Relaxed structures: amorphous SiO2/HfO2 with an oxide layer of 50% Al and 50% Te

Each slab has the added oxide between SiO2 below and HfO2 above. Learned potentials melted, quenched and relaxed it. DFT then relaxed only its middle, for up to 12 steps.

A slab (Al4Hf24O110Si24Te4), relaxed in r2SCAN:
166
Lattice="10.5 0 0 0 10.5 0 0 0 30" pbc="T T F"
O 8.393 4.509 5.498
O 8.244 7.063 5.488
O 7.973 9.884 5.573
O 0.347 5.81 5.709
O 7.394 2.097 5.84
O 5.726 4.216 5.973
O 3.001 4.612 6.002
Si 9.213 5.822 6.024
O 9.852 1.128 6.176
Si 8.248 0.815 6.349
Si 7.237 3.66 6.277
Si 8.273 8.459 6.33
O 0.649 3.451 6.42
Si 1.443 4.853 6.513
O 4.195 2.248 6.609
Si 4.308 3.884 6.697
O 9.821 8.393 6.766
Si 0.405 1.994 7.057
O 1.873 1.411 7.307
O 1.326 9.439 7.576
Si 3.43 1.327 7.697
O 9.158 5.789 7.651
O 7.431 8.527 7.745
O 3.8 10.243 7.802
O 7.784 0.582 7.903
O 7.485 3.846 7.89
O 1.698 5.361 8.043
Si 0.031 8.687 8.169
O 4.382 4.26 8.3
O 3.086 7.684 8.364
Si 2.68 9.255 8.424
O 10.147 2.132 8.452
Si 8.338 4.94 8.748
Si 7.905 9.722 8.784
Si 1.965 6.646 8.982
O 0.535 7.417 9.039
O 9.495 9.501 9.113
O 3.798 1.893 9.169
O 7.188 5.852 9.367
Si 4.425 3.316 9.641
O 9.22 4.205 9.847
Si 10.098 2.839 9.933
O 2.325 9.882 9.909
O 7.116 9.697 10.181
O 5.879 3.218 10.396
O 2.163 6.01 10.435
O 1.003 3.405 10.529
O 5.274 7.171 10.618
O 3.512 3.899 10.816
Si 6.697 6.417 10.751
O 9.379 1.76 10.934
Si 2.057 4.517 11.12
O 7.819 7.444 11.284
Si 2.798 10.048 11.459
Si 7.338 8.961 11.619
O 3.432 8.6 11.743
O 3.845 0.721 11.76
Si 6.333 3.746 11.906
O 6.43 5.338 11.91
Si 4.74 7.776 12.039
O 6.889 0.997 12.071
Si 8.3 1.8 12.158
O 7.866 3.342 12.288
O 5.962 8.789 12.497
O 1.557 10.06 12.533
Al 5.217 1.333 12.595
O 8.548 9.444 12.556
O 1.888 4.855 12.669
O 5.322 3.09 12.992
O 4.318 6.671 13.125
Al 2.631 6.198 13.486
O 9.031 1.265 13.556
O 1.622 7.597 13.785
Si 1.395 9.181 13.912
Si 8.947 10.171 13.924
O 5.154 0.633 14.228
O 10.338 9.523 14.405
O 7.046 5.037 14.799
O 3.185 5.501 15.05
O 2.386 9.747 15.066
O 7.714 9.987 15.054
Te 7.677 6.777 15.163
Hf 5.096 4.986 15.507
Te 6.379 0.855 15.569
Te 0.909 1.847 15.624
O 2.679 1.675 16.24
O 6.02 6.862 16.16
O 0.992 6.137 16.381
Al 3.195 10.495 16.408
O 5.364 3.353 16.523
O 8.786 6.711 16.619
Te 2.668 6.928 16.576
O 10.477 0.568 16.7
O 0.376 3.231 16.694
O 5.093 10.406 16.663
O 4.134 5.786 17.301
O 2.386 9.967 17.909
Hf 10.333 6.337 18.03
O 9.237 4.598 18.083
O 4.393 8.471 18.299
O 6.855 1.25 18.398
Hf 5.621 6.817 18.39
Hf 5.456 3.107 18.517
Al 0.084 3.258 18.46
O 2.059 7.142 18.452
O 6.944 8.354 18.508
O 10.022 8.427 18.476
Hf 0.51 10.252 18.458
O 6.554 5.045 18.665
O 4.318 1.43 18.839
O 1.104 1.746 18.908
Hf 5.523 10.116 18.855
O 0.944 4.728 19.077
O 3.898 3.913 19.332
O 9.232 2.731 19.597
Hf 8.223 4.606 19.781
O 9.113 6.463 19.841
Hf 8.428 8.449 19.861
Hf 3.164 8.285 19.965
O 9.43 10.442 20.036
Hf 2.703 1.295 20.091
Hf 7.823 1.384 20.166
O 4.668 6.793 20.187
O 6.644 3.095 20.271
Hf 2.5 4.832 20.323
O 1.529 10.061 20.404
O 4.195 10.055 20.371
O 6.918 10.027 20.454
O 1.961 6.858 20.904
O 1.946 2.992 21.033
O 7.274 7.478 21.42
O 9.612 8.441 21.656
O 9.055 4.356 21.775
O 3.915 4.841 21.939
O 6.546 1.46 22.048
Hf 10.34 10.371 22.013
O 3.932 1.462 22.099
O 9.253 1.564 22.077
O 6.443 4.907 22.058
O 3.982 8.311 22.063
O 1.161 4.934 22.282
Hf 0.491 6.93 22.265
Hf 5.422 3.188 22.435
Hf 0.09 3.132 22.542
Hf 5.528 6.721 22.465
O 1.233 1.275 22.606
O 1.254 8.879 22.812
Hf 5.329 10.401 22.777
Hf 8.104 8.143 23.136
O 6.128 8.669 23.267
Hf 8.015 4.835 23.46
O 9.407 6.567 23.472
Hf 7.883 1.521 23.613
Hf 2.709 4.937 23.584
O 8.843 10.042 23.575
Hf 2.808 1.657 23.745
Hf 2.949 8.284 23.721
O 6.776 3.274 23.943
O 4.055 3.258 23.975
O 4.134 6.549 23.984
O 6.977 6.509 23.962
O 1.679 6.692 24.026
O 9.251 3.191 24.094
O 1.578 3.267 24.147
O 3.51 10.239 24.17
O 6.266 0.578 24.352

A slab (Al4Hf24O110Si24Te4), relaxed in r2SCAN:
166
Lattice="10.5 0 0 0 10.5 0 0 0 29" pbc="T T F"
O 4.413 2.258 5.09
O 3.94 5.146 5.14
O 2.058 3.404 5.279
O 4.41 7.723 5.394
O 1.858 6.798 5.549
O 5.436 10.142 5.481
O 2.868 0.084 5.55
Si 3.628 3.621 5.623
O 9.622 7.086 5.598
Si 4.308 0.776 5.838
O 0.536 1.276 5.787
O 7.02 7.79 5.755
Si 3.434 6.524 5.876
Si 5.616 8.594 6.045
O 0.703 9.109 5.968
O 10.113 3.799 6.119
Si 0.883 2.815 6.208
O 7.891 5.193 6.228
Si 0.564 7.515 6.226
Si 8.194 6.815 6.349
Si 1.424 10.497 6.287
O 8.135 2.381 6.94
Si 8.693 3.921 6.893
O 3.928 3.719 7.212
O 4.317 1.161 7.43
O 3.536 6.479 7.486
O 1.507 2.741 7.724
O 5.439 8.671 7.661
O 0.491 7.145 7.822
O 1.609 0.13 7.909
O 8.406 7.182 7.93
O 6.822 0.281 7.958
Si 7.302 1.797 8.224
Si 4.563 2.6 8.167
O 6.127 2.892 8.265
O 8.848 4.271 8.453
Si 1.221 1.483 8.711
Si 6.03 9.64 8.812
Si 9.74 7.282 8.868
Si 3.225 6.148 9.01
O 10.181 1.306 9.15
O 6.836 5.624 9.481
O 3.961 2.492 9.628
O 2.097 5.336 9.609
O 10.228 8.603 9.662
O 4.747 9.945 9.747
O 7.745 1.799 9.79
Si 8.329 5.059 9.753
O 4.479 6.753 9.802
O 7.102 9.024 9.909
O 9.451 6.188 10.013
O 2.358 8.873 10.238
O 1.603 2.008 10.306
Si 5.729 6.064 10.578
Si 0.83 8.889 10.815
Al 10.336 1.292 10.887
Si 3.142 2.045 10.931
Si 3.668 9.595 10.906
O 8.249 4.09 11.027
Si 7.752 2.567 11.221
O 5.177 4.782 11.322
O 3.293 0.56 11.446
Si 7.167 8.517 11.478
O 0.432 10.309 11.466
O 6.375 7.118 11.574
O 6.298 2.512 11.921
O 9.045 1.848 11.97
O 8.68 8.223 11.965
O 3.576 2.991 12.138
O 0.763 7.891 12.115
O 4.105 8.804 12.232
Si 5.113 3.579 12.381
O 6.523 9.524 12.544
Te 9.955 8.61 13.347
Si 5.146 9.318 13.42
O 0.828 2.31 13.636
O 5.168 3.975 13.887
O 4.814 0.266 14.012
Hf 9.329 2.078 14.279
O 8.187 3.552 14.311
O 6.946 5.911 14.367
O 9.959 7.084 14.391
O 8.383 0.374 14.527
Te 1.997 3.46 14.589
O 5.172 8.191 14.58
Al 6.607 4.136 14.944
O 3.071 2.248 15.491
Hf 4.905 1.224 15.734
Hf 6.324 6.991 15.713
O 6.25 2.55 15.779
O 0.696 3.842 15.894
O 7.934 8.222 15.879
O 10.285 9.312 15.949
O 9.658 1.702 16.28
Te 9.652 7.612 16.503
Hf 8.525 10.471 16.457
O 6.211 5.041 16.552
O 3.581 10.159 16.605
O 6.382 10.405 16.647
Te 2.86 8.164 16.743
Al 10.436 3.008 17.26
O 1.871 6.568 17.5
O 4.519 7.544 17.532
Al 7.304 4.696 17.86
O 1.276 1.746 18.011
O 8.724 3.552 17.954
O 7.974 6.311 18.001
O 4.581 1.654 18.058
O 9.113 8.715 18.099
O 1.949 9.028 18.175
Hf 2.812 0.346 18.313
O 8.048 0.845 18.364
Hf 6.091 0.126 18.602
O 0.572 4.226 18.641
O 6.457 3.849 19.184
Hf 1.462 5.962 19.283
O 6.707 8.913 19.339
O 4.306 9.755 19.308
Hf 8.17 2.413 19.545
Hf 8.269 7.542 19.529
O 3.006 4.122 19.615
Hf 1.371 2.769 19.733
Hf 4.678 2.991 19.661
Hf 4.853 7.829 19.652
O 10.141 6.651 20.042
O 3.009 1.527 20.117
O 10.023 1.89 20.145
O 3.124 6.796 20.113
O 6.344 1.506 20.158
O 6.437 6.635 20.181
O 4.771 2.748 21.779
O 8.272 2.748 21.779
O 1.27 2.75 21.781
O 1.27 8.001 21.789
O 4.769 7.999 21.784
O 8.275 7.997 21.787
O 1.273 0.223 21.978
O 4.773 0.222 21.976
O 8.276 0.221 21.979
O 1.272 5.475 21.981
O 4.771 5.474 21.98
O 8.274 5.473 21.979
Hf 3.023 1.337 22.264
Hf 6.525 1.336 22.263
Hf 10.024 1.337 22.266
Hf 3.022 6.589 22.272
Hf 6.523 6.586 22.27
Hf 10.023 6.589 22.273
Hf 1.271 4.001 23.367
Hf 4.772 3.999 23.365
Hf 8.273 3.999 23.365
Hf 1.273 9.253 23.371
Hf 4.773 9.252 23.368
Hf 8.275 9.251 23.37
O 3.025 2.706 23.735
O 6.522 2.707 23.733
O 10.02 2.705 23.738
O 3.028 7.958 23.744
O 6.52 7.958 23.738
O 10.021 7.956 23.747
O 3.021 5.147 23.795
O 6.522 5.147 23.793
O 10.023 5.146 23.795
O 3.022 10.399 23.791
O 6.524 10.399 23.791
O 10.025 10.398 23.794

A slab (Al4Hf24O110Si24Te4), relaxed in r2SCAN:
166
Lattice="10.5 0 0 0 10.5 0 0 0 29" pbc="T T F"
O 0.461 9.756 5
O 0.655 1.933 5.106
O 9.621 7.134 5.195
O 3.019 0.403 5.433
O 9.746 4.379 5.499
Si 1.363 0.512 5.609
Si 9.87 8.713 5.694
O 8.379 9.39 5.684
Si 10.28 2.947 6.09
Si 9.252 5.818 6.143
O 5.738 10.232 6.113
O 7.651 5.815 6.549
Si 4.124 10.233 6.49
O 8.962 2.128 6.628
O 4.944 6.432 6.627
O 3.642 8.702 6.551
Si 7.14 9.61 6.741
O 2.16 6.698 7.09
O 0.056 8.493 7.147
O 1.25 0.537 7.226
Si 6.43 6.566 7.341
Si 3.674 7.267 7.262
O 0.745 3.134 7.406
O 6.796 8.162 7.404
O 10.139 5.967 7.499
Si 0.728 7.141 7.742
O 7.773 0.113 7.854
O 4.055 0.388 7.984
Si 8.644 1.46 8.08
Si 0.999 1.764 8.262
O 10.091 1.178 8.849
O 6.143 5.999 8.863
O 3.961 7.389 8.857
O 2.267 1.886 9.223
O 8.144 2.504 9.24
O 0.658 7.363 9.328
Si 3.248 0.598 9.352
O 2.332 9.829 9.817
Si 5.035 6.659 9.862
O 4.329 0.92 10.497
Si 9.08 2.62 10.609
O 0.178 3.084 10.658
O 4.461 5.459 10.742
Si 10.483 7.592 10.775
O 5.609 7.791 10.865
O 9.606 8.993 10.929
O 9.652 6.259 11.18
O 9.007 1.182 11.403
O 8.361 3.858 11.409
Si 1.966 9.436 11.368
O 2.122 4.835 11.556
O 1.358 7.95 11.612
O 0.88 0.01 11.927
Si 4.435 0.228 11.94
Si 1.1 3.626 11.935
Si 9.767 10.323 11.894
Si 3.653 5.079 12.093
O 3.378 9.502 12.134
O 5.915 10.086 12.099
Si 9.147 5.06 12.18
Si 6.138 8.472 12.229
O 7.722 8.101 12.379
O 2.003 2.487 12.612
O 4.249 3.756 12.81
O 10.445 4.357 12.878
O 4.075 1.238 13.122
O 3.775 6.204 13.221
O 8.071 5.599 13.313
O 9.177 10.196 13.461
O 10.025 7.349 13.637
Si 3.325 2.733 13.7
O 5.587 8.044 13.671
Te 8.225 7.346 14.074
Te 1.368 7.11 14.496
O 0.282 1.615 14.594
Al 4.652 6.873 14.555
Te 9.002 1.232 14.665
O 1.196 8.977 14.722
O 2.316 3.587 14.777
Te 5.249 0.704 15.065
O 4.268 2.315 15.171
O 3.875 9.929 15.38
O 3.292 7.329 15.595
Al 2.138 10.001 15.745
O 5.815 6.412 15.79
O 0.607 6.306 15.992
Hf 1.128 2.834 16.111
O 9.763 3.58 16.196
O 9.03 0.371 16.335
O 8.362 6.117 16.353
O 1.92 1.028 16.545
O 5.931 0.697 16.78
Si 6.878 6.279 16.988
Al 3.635 8.234 17.078
Hf 9.891 5.221 17.285
O 2.133 9.149 17.306
O 1.228 4.172 17.763
O 6.6 5.037 18.006
O 6.929 7.54 18.009
O 4.581 9.259 18.151
O 0.346 1.804 18.316
O 3.767 6.92 18.336
Hf 9.04 0.731 18.364
O 7.371 1.961 18.433
Hf 1.921 0.378 18.596
O 3.805 1.353 18.645
O 3.934 4.408 18.608
O 0.46 6.605 18.572
Hf 5.72 0.391 18.769
Hf 2.248 5.569 18.841
O 10.444 9.83 18.963
O 7.666 9.939 18.997
Al 5.316 5.415 19.136
O 9.244 4.224 19.234
Hf 0.379 3.065 19.919
Hf 7.476 3.229 19.903
Hf 0.458 8.123 19.892
Hf 7.237 8.194 19.863
Hf 3.888 2.893 19.965
Hf 3.965 8.325 19.955
O 2.274 9.405 19.971
O 5.71 4.14 20.296
O 2.033 4.21 20.293
O 5.575 6.81 20.297
O 1.995 1.671 20.36
O 5.647 1.687 20.399
O 9.145 1.814 20.366
O 2.205 6.926 20.433
O 9.075 7.421 20.357
O 5.607 9.439 20.364
O 3.869 2.862 22.049
O 7.371 2.863 22.049
O 0.375 8.113 22.045
O 3.873 8.112 22.047
O 7.375 8.113 22.046
O 0.372 2.86 22.052
O 0.372 0.334 22.245
O 3.872 0.335 22.242
O 7.374 0.337 22.243
O 0.369 5.585 22.246
O 3.873 5.585 22.244
O 7.37 5.585 22.244
Hf 2.121 1.449 22.533
Hf 5.623 1.449 22.531
Hf 9.123 1.45 22.535
Hf 2.121 6.699 22.529
Hf 5.622 6.7 22.53
Hf 9.119 6.699 22.532
Hf 0.37 4.113 23.635
Hf 3.871 4.112 23.634
Hf 7.369 4.112 23.634
Hf 0.372 9.36 23.633
Hf 3.872 9.363 23.631
Hf 7.373 9.363 23.631
O 2.122 2.817 24.006
O 5.621 2.816 24.004
O 9.123 2.818 24.006
O 2.121 8.067 24
O 5.624 8.069 24.002
O 9.122 8.068 24.003
O 2.122 0.008 24.059
O 5.621 0.009 24.056
O 9.121 0.009 24.061
O 2.121 5.258 24.057
O 5.621 5.259 24.058
O 9.118 5.258 24.06

A slab (Al4Hf24O110Si24Te4), relaxed in r2SCAN:
166
Lattice="10.5 0 0 0 10.5 0 0 0 29" pbc="T T F"
O 3.448 8.718 5.06
O 0.634 7.739 5.214
O 6.03 9.548 5.189
O 8.596 8.468 5.548
O 4.009 0.845 5.656
O 7.993 0.663 5.821
Si 2.166 7.961 5.785
Si 4.506 9.771 5.771
O 9.42 3.087 5.939
O 9.349 5.873 6.031
O 2.666 6.396 6.012
Si 7.485 9.611 5.962
O 3.148 3.468 6.123
Si 9.773 7.464 6.104
O 10.472 0.589 6.205
Si 9.185 1.55 6.499
Si 3.411 1.947 6.718
Si 9.834 4.478 6.745
Si 2.521 4.906 6.72
O 0.948 4.583 6.893
O 1.863 9.152 6.9
Si 1.078 0.036 7.261
O 2.069 1.305 7.377
O 4.611 9.432 7.368
O 7.209 9.273 7.525
O 10.144 7.732 7.681
O 4.399 2.02 8.016
O 8.902 1.745 8.099
O 3.348 5.159 8.077
O 9.188 4.302 8.233
Si 5.838 8.989 8.323
O 0.243 10.16 8.601
O 5.655 7.423 8.711
Si 10.37 8.59 9.069
Si 9.126 2.978 9.158
Si 4.104 1.94 9.612
Si 3.663 4.865 9.615
O 5.916 9.755 9.735
O 0.778 7.456 9.791
O 0.046 2.877 9.951
O 2.911 0.962 10.13
O 3.556 3.355 10.068
O 5.133 5.342 10.075
Si 5.528 6.899 10.241
O 5.574 1.734 10.269
O 7.991 3.185 10.322
O 9.333 8.977 10.273
O 2.477 5.585 10.356
Si 6.323 0.401 10.797
O 7.949 0.538 10.922
Si 1.194 6.352 10.881
O 6.951 7.097 10.986
O 4.304 7.572 11.053
O 2.357 9.225 11.071
O 0.113 5.202 11.213
Si 2.028 0.269 11.318
O 0.376 0.415 11.343
Si 0.349 3.587 11.392
Si 9.34 10.204 11.359
Si 8.069 3.452 11.926
Si 3.035 8.056 11.942
O 1.68 3.089 12.069
O 5.516 0.082 12.185
O 1.773 7.055 12.215
O 7.581 4.92 12.266
O 9.608 3.185 12.389
Si 7.366 6.509 12.452
O 2.795 0.6 12.764
O 9.046 9.908 12.901
O 7.318 2.478 13.049
Si 4.426 0.713 13.245
O 8.569 7.219 13.208
O 6.01 6.66 13.334
O 4.372 2.324 13.417
Al 2.73 3.007 13.426
O 3.566 8.474 13.376
O 3.255 4.675 13.781
Al 8.652 8.715 14.123
Hf 5.146 8.084 14.447
Te 8.447 1.9 14.52
Te 4.978 4.696 14.514
O 4.826 10.43 14.6
O 7.02 8.991 14.836
O 1.773 2.64 14.921
O 4.577 6.331 15.44
O 9.824 8.922 15.374
O 8.569 3.51 15.499
O 7.117 1.188 15.561
Te 1.409 1.091 15.895
Al 6.11 10.206 15.858
O 4.557 3.668 16.027
Te 1.245 5.613 16.111
O 1.99 7.628 16.103
O 4.925 8.59 16.361
Al 0.396 8.374 16.541
O 3.099 0.754 16.584
O 10.445 6.759 17.148
O 2.727 5.372 17.232
Hf 8.669 4.216 17.43
Hf 3.68 7.411 17.406
O 0.699 1.826 17.457
O 0.295 4.479 17.451
O 6.813 4.871 17.598
O 5.93 10.416 17.618
Hf 4.588 4.164 17.921
O 0.472 9.41 17.995
O 5.582 2.377 18.086
Hf 4.13 0.914 18.296
O 4.876 6.131 18.362
O 8.528 2.74 18.611
O 3.125 2.904 18.672
O 3.787 9.169 18.661
O 7.882 8.304 18.8
O 2.118 7.245 18.93
O 8.814 5.635 19.05
Hf 0.365 5.951 19.16
Hf 6.276 9.397 19.347
Hf 1.316 2.287 19.365
Hf 6.75 5.989 19.389
Hf 9.374 9.514 19.397
Hf 6.9 2.176 19.548
Hf 1.917 9.19 19.542
O 7.861 0.306 19.621
O 2.565 0.639 19.558
O 5.871 4.157 19.946
O 0.134 0.543 20.029
O 5.37 0.68 20.038
O 0.503 4.095 19.988
O 10.463 7.853 20.046
O 5.697 7.626 20.085
O 1.511 2.39 21.641
O 6.761 2.379 21.642
O 1.514 5.878 21.636
O 6.763 5.882 21.639
O 1.513 9.381 21.64
O 6.764 9.376 21.641
O 4.236 2.379 21.835
O 9.484 2.384 21.832
O 4.238 5.879 21.832
O 9.487 5.882 21.829
O 4.237 9.378 21.832
O 9.489 9.384 21.835
Hf 0.102 0.635 22.125
Hf 5.352 0.628 22.126
Hf 0.104 4.133 22.122
Hf 5.353 4.13 22.125
Hf 0.104 7.63 22.12
Hf 5.356 7.628 22.125
Hf 2.768 2.381 23.224
Hf 8.018 2.381 23.225
Hf 2.768 5.878 23.221
Hf 8.021 5.879 23.222
Hf 2.769 9.378 23.223
Hf 8.019 9.379 23.224
O 1.475 0.636 23.594
O 3.915 0.627 23.648
O 6.724 0.63 23.595
O 1.476 4.136 23.598
O 3.918 4.129 23.649
O 6.727 4.133 23.595
O 9.168 4.131 23.648
O 1.477 7.63 23.592
O 3.917 7.628 23.649
O 6.728 7.631 23.599
O 9.169 7.629 23.645
O 9.165 0.632 23.65

A slab (Al4Hf24O110Si24Te4), relaxed in r2SCAN:
166
Lattice="10.5 0 0 0 10.5 0 0 0 29" pbc="T T F"
O 6.463 9.793 5.121
O 0.962 0.732 5.174
O 8.982 10.395 5.182
O 3.79 0.089 5.402
O 9.45 2.54 5.423
O 8.366 7.775 5.359
O 7.145 3.904 5.502
O 9.337 5.275 5.732
Si 7.912 9.303 5.7
Si 9.97 1.032 5.782
O 4.889 5.607 5.805
O 4.597 8.189 5.849
Si 2.286 0.317 6.038
O 4.737 3.018 6.045
Si 5.062 9.721 5.959
Si 8.681 3.822 6.069
Si 5.747 4.28 6.236
Si 9.066 6.73 6.413
Si 4.341 6.861 6.71
O 0.046 7.358 6.744
O 1.889 9.407 6.75
O 2.49 1.681 6.912
O 2.732 6.909 7.055
Si 3.699 2.698 7.234
Si 1.471 7.931 7.307
O 7.829 9.237 7.333
O 9.979 0.842 7.398
O 5.452 10.163 7.498
O 8.748 3.639 7.689
O 8.011 6.479 7.673
O 3.157 4.156 7.775
O 6.177 4.528 7.787
O 5.326 6.929 8.019
O 0.675 4.201 8.414
Si 6.609 5.971 8.394
Si 6.807 9.943 8.388
O 4.516 2.015 8.453
O 7.673 0.819 8.676
Si 9.286 0.859 8.879
Si 9.732 3.681 8.943
O 1.436 8.009 8.924
Si 2.161 4.199 9.039
O 9.803 2.211 9.593
O 2.377 5.581 9.836
O 2.498 2.855 9.922
O 6.299 9.546 9.875
O 9.699 10.2 9.947
Si 3.977 2.133 9.988
O 6.828 5.899 9.985
O 9.117 4.629 10.051
Si 1.566 6.968 10.141
O 4.165 0.622 10.572
O 0.085 6.607 10.622
O 4.812 3.148 10.949
Si 7.896 5.145 10.948
Si 5.591 10.462 11.049
O 2.331 7.609 11.413
O 6.509 1.272 11.477
Si 9.954 10.016 11.549
O 7.26 3.832 11.636
Si 6.055 2.79 11.933
O 0.961 10.479 11.91
O 9.513 8.532 11.977
O 8.525 6.108 12.079
Si 9.919 6.967 12.061
O 5.548 9.565 12.365
O 8.95 0.443 12.486
O 4.603 7.31 12.495
Te 2.948 6.422 12.846
O 3.294 10.021 13.222
O 0.424 6.624 13.259
Si 4.407 8.783 13.363
Si 1.703 10.355 13.379
O 5.758 2.825 13.498
Te 7.668 0.165 13.874
O 1.68 1.369 14.095
Te 9.18 3.375 14.064
O 2.921 7.787 14.112
O 0.853 9.33 14.248
O 7.748 4.538 14.41
O 8.376 1.739 14.724
O 5.252 8.629 14.748
O 4.982 5.433 14.871
Al 5.832 3.846 14.951
O 8.509 9.442 14.96
O 2.027 5.85 15.303
Hf 0.945 7.546 15.255
Al 5.41 7.055 15.536
O 9.83 3.765 15.739
Te 2.697 1.5 15.785
O 9.592 6.802 15.834
O 4.458 3.096 15.949
O 7.112 6.99 15.99
Al 8.454 8.121 16.139
O 1.987 3.208 16.215
Hf 3.331 4.957 16.437
O 6.809 3.692 16.496
Hf 8.227 5.215 16.517
O 1.177 1.039 16.873
O 0.987 8.608 16.905
O 4.463 6.814 17.001
Hf 0.438 3.019 17.746
O 8.809 8.822 17.707
O 6.758 1.009 17.93
Hf 5.586 2.742 17.926
O 4.158 1.138 17.963
O 9.512 4.537 17.975
O 2.075 5.062 18.04
Hf 0.19 10.024 18.044
O 9.635 1.427 18.064
O 4.657 4.584 18.127
O 7.135 5.674 18.31
Al 5.418 6.413 18.489
O 6.22 8.075 18.711
Hf 5.582 10 18.679
O 1.746 2.805 19.223
O 1.604 10.29 19.314
O 7.026 3.088 19.365
Hf 8.209 1.349 19.528
Hf 3.204 4.612 19.611
Hf 8.365 4.684 19.648
Hf 8.151 8.357 19.608
Hf 2.919 1.156 19.66
O 9.504 9.925 19.921
O 4.266 2.902 20.025
O 4.413 6.239 19.986
O 9.123 6.58 20.049
O 7.025 10.13 19.989
O 9.478 2.997 20.115
O 4.299 10.152 20.101
O 3.045 1.246 21.731
O 8.298 1.252 21.716
O 3.046 4.735 21.737
O 8.298 4.747 21.717
O 3.048 8.233 21.73
O 8.3 8.245 21.714
O 0.323 1.248 21.926
O 5.568 1.248 21.914
O 0.323 4.746 21.929
O 5.57 4.745 21.92
O 0.326 8.248 21.921
O 5.572 8.244 21.91
Hf 4.45 2.995 22.216
Hf 9.707 2.998 22.208
Hf 4.453 6.494 22.215
Hf 9.709 6.498 22.204
Hf 4.455 9.994 22.207
Hf 9.71 9.997 22.205
Hf 1.79 1.244 23.317
Hf 7.039 1.248 23.299
Hf 1.788 4.742 23.321
Hf 7.042 4.748 23.302
Hf 1.79 8.243 23.315
Hf 7.041 8.247 23.296
O 0.638 2.995 23.745
O 3.081 2.988 23.695
O 5.89 2.997 23.736
O 8.329 3.001 23.674
O 0.638 6.498 23.741
O 3.081 6.492 23.689
O 5.89 6.501 23.736
O 8.33 6.501 23.668
O 0.639 9.995 23.743
O 3.082 9.989 23.678
O 5.89 9.997 23.729
O 8.329 9.998 23.666
